Relaxed structures: C2/c LuNbO4(110) on C2/m As2Te3(001)

3 cells of LuNbO4(110) on 3 of As2Te3(001), with [1-14] along [1-30]; the film is strained by +2.0% and −3.1% in the plane and +0.8% along its normal. The learned potential PET-MAD placed the film on the substrate, for up to three pairs of terminations. DFT then relaxed up to 6 Å on each side of the interface, with the rest of the substrate held and the rest of the film rigid, and the same atoms of each slab alone.

The interface (36 As, 24 Lu, 24 Nb, 96 O and 54 Te atoms), relaxed in r2SCAN+rVV10:
234
Lattice="-6.0325 -7.3267 0 6.0325 -7.3267 0 0 0 61.44" pbc="T T F"
As -1.996 -7.676 6.508
As 2.025 -7.676 6.508
As 0.014 -0.349 6.508
Te 0.003 -12.551 7.355
Te -2.008 -5.224 7.355
Te 2.014 -5.224 7.355
Te -4.007 -8.746 7.945
Te 0.014 -8.746 7.945
Te 4.036 -8.746 7.945
As -4.025 -6.027 9.324
As -0.003 -6.027 9.324
As 4.018 -6.027 9.324
Te -2.01 -10.848 10.42
Te 2.012 -10.848 10.42
Te 0.001 -3.521 10.42
Te -0.002 -14.357 11.076
Te -2.012 -7.03 11.076
Te 2.009 -7.03 11.076
As 0 -11.829 12.173
As -2.011 -4.503 12.173
As 2.011 -4.503 12.173
Te -4.022 -9.211 13.632
Te 0 -9.211 13.632
Te 4.022 -9.211 13.632
Te -4.022 -5.407 14.104
Te 0 -5.407 14.104
Te 4.022 -5.407 14.104
As -2.011 -10.3 15.13
As 2.011 -10.3 15.13
As 0 -2.974 15.13
As 0 -14.109 16.384
As -2.011 -6.782 16.384
As 2.011 -6.782 16.384
Te 0 -11.675 17.41
Te -2.011 -4.349 17.41
Te 2.011 -4.349 17.41
Te -4.022 -7.872 17.882
Te 0 -7.872 17.882
Te 4.022 -7.872 17.882
As -4.022 -5.253 19.342
As 0 -5.253 19.342
As 4.022 -5.253 19.342
Te -2.011 -10.048 20.427
Te 2.011 -10.048 20.427
Te 0 -2.721 20.427
Te 0 -13.552 21.077
Te -2.011 -6.225 21.077
Te 2.011 -6.225 21.077
As 0 -11.02 22.162
As -2.011 -3.693 22.162
As 2.011 -3.693 22.162
Te -4.022 -8.401 23.622
Te 0 -8.401 23.622
Te 4.022 -8.401 23.622
Te -2.011 -11.924 24.094
Te 2.011 -11.924 24.094
Te 0 -4.597 24.094
As -2.011 -9.491 25.12
As 2.011 -9.491 25.12
As 0 -2.164 25.12
As 0 -13.299 26.374
As -2.011 -5.972 26.374
As 2.011 -5.972 26.374
Te 0 -10.866 27.4
Te -2.011 -3.539 27.4
Te 2.011 -3.539 27.4
Te -4.022 -7.062 27.872
Te 0 -7.062 27.872
Te 4.022 -7.062 27.872
As -2.011 -11.77 29.331
As 2.011 -11.77 29.331
As 0 -4.443 29.331
Te 0.065 -1.931 30.44
Te -1.982 -9.282 30.472
Te 1.993 -9.278 30.47
Te 0.002 -12.789 31.028
Te -2.009 -5.421 31.077
Te 1.938 -5.442 31.064
As 0.022 -10.274 32.057
As 1.891 -3.018 32.23
As -1.992 -2.922 32.27
Te 3.905 -7.522 33.439
Te -0.102 -7.626 33.548
Te -4.036 -7.593 33.641
Te 2.149 -11.116 34.092
Te 0.014 -3.714 34.219
Te -2.069 -11.338 34.252
As -2.032 -8.827 34.889
As 2.027 -8.629 34.877
As 0.132 -1.272 35.322
O 1.32 -6.497 36.949
O 1.278 -1.692 36.862
O 1.279 -11.406 37.029
Lu 3.092 -5.225 37.309
Lu 3.038 -10.15 37.378
Lu -2.921 -7.684 37.423
O 5.066 -6.203 37.535
O -0.932 -3.752 37.581
O -0.883 -8.615 37.668
O -1.454 -11.126 37.938
O 4.606 -8.708 37.885
O -1.475 -6.207 37.869
Nb 0.389 -12.389 38.267
Nb 0.496 -7.461 38.265
Nb 0.389 -2.676 38.346
O 1.828 -8.809 38.545
O -4.279 -6.412 38.513
O 1.79 -3.933 38.493
O 2.962 -6.279 39.136
O -3.075 -8.769 39.162
O -3.04 -3.857 39.184
Nb 4.426 -7.468 39.317
Nb -1.583 -5.052 39.341
Nb -1.546 -9.905 39.371
O 0.291 -11.233 39.837
O 0.285 -6.316 39.815
O 0.288 -1.458 39.826
O -0.282 -3.861 40.146
O -0.328 -13.679 40.187
O -0.272 -8.796 40.258
O -2.296 -11.049 40.635
Lu 1.807 -9.801 40.604
O 3.742 -8.611 40.614
Lu -4.235 -7.355 40.593
O -2.292 -6.19 40.616
Lu 1.827 -4.91 40.596
Lu -0.729 -12.17 41.785
O -2.656 -8.453 41.77
Lu -0.724 -7.291 41.8
O 3.378 -6.015 41.764
O -2.637 -3.578 41.77
Lu -0.732 -2.391 41.794
O 1.436 -8.309 42.216
O -4.602 -5.864 42.196
O 1.426 -3.421 42.2
O 0.815 -10.747 42.506
O -5.217 -8.305 42.506
O 0.815 -5.863 42.506
Nb -3.285 -9.639 43.029
Nb 2.748 -7.196 43.029
Nb -3.285 -4.754 43.029
O -1.913 -10.85 43.321
O 4.119 -8.408 43.321
O -1.913 -5.966 43.321
O -0.753 -13.264 43.731
O -0.753 -8.379 43.731
O -0.753 -3.495 43.731
Nb 0.623 -9.59 44.022
Nb -5.41 -7.148 44.022
Nb 0.623 -4.706 44.022
O 2.551 -10.92 44.541
O -3.481 -8.478 44.541
O 2.551 -6.036 44.541
O 1.934 -8.473 44.85
O -4.098 -6.031 44.85
O 1.934 -3.589 44.85
Lu -1.94 -11.954 45.264
O -0.022 -10.746 45.313
Lu 4.093 -9.512 45.264
Lu -1.939 -7.07 45.264
O -0.022 -5.862 45.313
O -0.022 -0.978 45.313
O -0.377 -13.092 46.418
O -0.377 -8.207 46.418
O -0.377 -3.323 46.418
Lu 1.543 -11.887 46.467
Lu 1.543 -7.003 46.467
Lu 1.543 -2.118 46.467
O -2.333 -10.48 46.884
O 3.7 -8.038 46.884
O -2.333 -5.596 46.884
O 3.082 -10.474 47.186
O -2.951 -8.031 47.186
O 3.082 -5.589 47.186
Nb -1.019 -9.365 47.709
Nb 5.014 -6.923 47.709
Nb -1.019 -4.481 47.709
O 0.353 -10.577 48.001
O 0.353 -5.692 48.001
O 0.353 -0.808 48.001
O 1.514 -8.106 48.411
O -4.519 -5.663 48.411
O 1.514 -3.221 48.411
Nb 2.889 -9.317 48.702
Nb -3.143 -6.875 48.702
Nb 2.889 -4.432 48.702
O -1.215 -13.089 49.22
O -1.215 -8.205 49.22
O -1.215 -3.32 49.22
O -1.832 -10.642 49.53
O 4.201 -8.199 49.53
O -1.832 -5.757 49.53
Lu 0.323 -11.655 49.963
O 2.258 -10.501 49.953
O -3.774 -8.059 49.953
Lu 0.323 -6.77 49.963
O 2.258 -5.617 49.953
Lu 0.323 -1.886 49.963
Lu -2.199 -9.162 51.158
O 1.866 -7.891 51.162
Lu 3.833 -6.72 51.158
O -4.166 -5.449 51.162
Lu -2.199 -4.277 51.158
O 1.866 -3.007 51.162
O -0.103 -10.147 51.553
O -0.103 -5.262 51.553
O -0.103 -0.378 51.553
O -0.708 -12.605 52.018
O -0.708 -7.721 52.018
O -0.708 -2.837 52.018
Nb 1.132 -9.007 52.447
Nb -4.9 -6.565 52.447
Nb 1.132 -4.123 52.447
O 2.613 -10.196 52.568
O -3.419 -7.754 52.568
O 2.614 -5.312 52.568
O -2.171 -10.121 53.253
O 3.861 -7.679 53.253
O -2.171 -5.237 53.253
Nb -0.842 -11.463 53.594
Nb -0.842 -6.578 53.594
Nb -0.842 -1.694 53.594
O 1.04 -12.717 53.926
O 1.039 -7.832 53.926
O 1.039 -2.948 53.926
O 0.521 -10.314 54.245
O -5.511 -7.871 54.245
O 0.521 -5.429 54.245
Lu 2.563 -11.224 54.337
Lu -3.469 -8.782 54.337
Lu 2.563 -6.34 54.337
O -1.792 -12.356 54.889
O -1.792 -7.472 54.889
O -1.792 -2.587 54.889

The strained slab of C2/c LuNbO4(110) alone (24 Lu, 24 Nb and 96 O atoms), relaxed in r2SCAN+rVV10:
144
Lattice="-6.0325 -7.3267 0 6.0325 -7.3267 0 0 0 32" pbc="T T F"
O 1.368 -11.457 7.055
O 1.368 -6.573 7.055
O 1.368 -1.688 7.055
Lu 3.062 -10.162 7.586
Lu -2.97 -7.72 7.586
Lu 3.062 -5.278 7.586
O -0.945 -8.628 7.686
O 5.088 -6.185 7.686
O -0.945 -3.743 7.686
O -1.455 -11.115 7.993
O 4.577 -8.672 7.993
O -1.455 -6.23 7.993
Nb 0.433 -12.371 8.345
Nb 0.433 -7.487 8.345
Nb 0.433 -2.602 8.345
O 1.769 -8.838 8.65
O -4.263 -6.396 8.65
O 1.769 -3.953 8.65
O -3.038 -8.745 9.337
O 2.994 -6.302 9.337
O -3.038 -3.86 9.337
Nb -1.545 -9.933 9.466
Nb 4.487 -7.491 9.466
Nb -1.545 -5.049 9.466
O 0.292 -11.22 9.906
O 0.292 -6.335 9.906
O 0.292 -1.451 9.906
O -0.295 -13.673 10.339
O -0.295 -8.788 10.339
O -0.295 -3.904 10.339
O -2.29 -11.063 10.738
Lu 1.794 -9.79 10.736
O 3.743 -8.62 10.738
Lu -4.238 -7.347 10.736
O -2.29 -6.178 10.738
Lu 1.794 -4.905 10.736
Lu -0.737 -12.177 11.924
O -2.664 -8.445 11.918
Lu -0.738 -7.292 11.924
O 3.369 -6.002 11.918
O -2.664 -3.56 11.918
Lu -0.738 -2.408 11.924
O 1.417 -8.304 12.336
O -4.615 -5.862 12.336
O 1.418 -3.419 12.336
O 0.801 -10.745 12.64
O 0.801 -5.86 12.64
O 0.801 -0.976 12.64
Nb -3.299 -9.636 13.164
Nb 2.733 -7.194 13.164
Nb -3.299 -4.752 13.164
O -1.928 -10.848 13.455
O 4.105 -8.406 13.455
O -1.928 -5.963 13.455
O -0.767 -13.261 13.865
O -0.767 -8.377 13.865
O -0.767 -3.492 13.865
Nb 0.608 -9.588 14.157
Nb -5.424 -7.146 14.157
Nb 0.608 -4.704 14.157
O 2.537 -10.918 14.675
O -3.496 -8.476 14.675
O 2.537 -6.034 14.675
O 1.92 -8.471 14.984
O -4.113 -6.029 14.984
O 1.92 -3.586 14.984
Lu -1.954 -11.952 15.399
O -0.036 -10.744 15.447
Lu 4.079 -9.51 15.399
Lu -1.954 -7.068 15.399
O -0.036 -5.86 15.447
O -0.036 -0.975 15.447
O -0.391 -13.089 16.553
Lu 1.529 -11.885 16.602
O -0.391 -8.205 16.553
Lu 1.528 -7.001 16.602
O -0.391 -3.321 16.553
Lu 1.528 -2.116 16.602
O -2.347 -10.478 17.018
O 3.685 -8.036 17.018
O -2.347 -5.594 17.018
O 3.067 -10.471 17.32
O -2.965 -8.029 17.32
O 3.067 -5.587 17.32
Nb -1.033 -9.363 17.843
Nb 4.999 -6.921 17.843
Nb -1.033 -4.478 17.843
O 0.339 -10.575 18.135
O 0.339 -5.69 18.135
O 0.338 -0.806 18.135
O 1.499 -8.103 18.545
O -4.533 -5.661 18.545
O 1.499 -3.219 18.545
Nb 2.874 -9.315 18.837
Nb -3.158 -6.872 18.837
Nb 2.874 -4.43 18.837
O -1.23 -13.087 19.355
O -1.23 -8.202 19.355
O -1.23 -3.318 19.355
O -1.846 -10.639 19.664
O 4.186 -8.197 19.664
O -1.846 -5.755 19.664
Lu 0.308 -11.653 20.097
O 2.244 -10.499 20.087
O -3.789 -8.057 20.087
Lu 0.308 -6.768 20.097
O 2.244 -5.615 20.087
Lu 0.308 -1.884 20.097
Lu -2.214 -9.16 21.293
O 1.852 -7.889 21.296
Lu 3.819 -6.717 21.293
O -4.181 -5.447 21.296
Lu -2.214 -4.275 21.293
O 1.852 -3.005 21.296
O -0.118 -10.144 21.688
O -0.117 -5.26 21.688
O -0.117 -0.376 21.688
O -0.723 -12.603 22.152
O -0.722 -7.719 22.152
O -0.722 -2.834 22.152
Nb 1.118 -9.005 22.582
Nb -4.915 -6.563 22.582
Nb 1.118 -4.121 22.582
O 2.599 -10.194 22.703
O -3.433 -7.752 22.703
O 2.599 -5.309 22.703
O -2.186 -10.119 23.387
O 3.846 -7.677 23.387
O -2.186 -5.234 23.387
Nb -0.857 -11.46 23.729
Nb -0.857 -6.576 23.729
Nb -0.857 -1.692 23.729
O 1.025 -12.715 24.061
O 1.025 -7.83 24.061
O 1.025 -2.946 24.061
O 0.507 -10.311 24.379
O -5.526 -7.869 24.379
O 0.506 -5.427 24.379
Lu 2.549 -11.222 24.472
Lu -3.484 -8.78 24.472
Lu 2.549 -6.338 24.472
O -1.807 -12.354 25.024
O -1.807 -7.47 25.024
O -1.807 -2.585 25.024
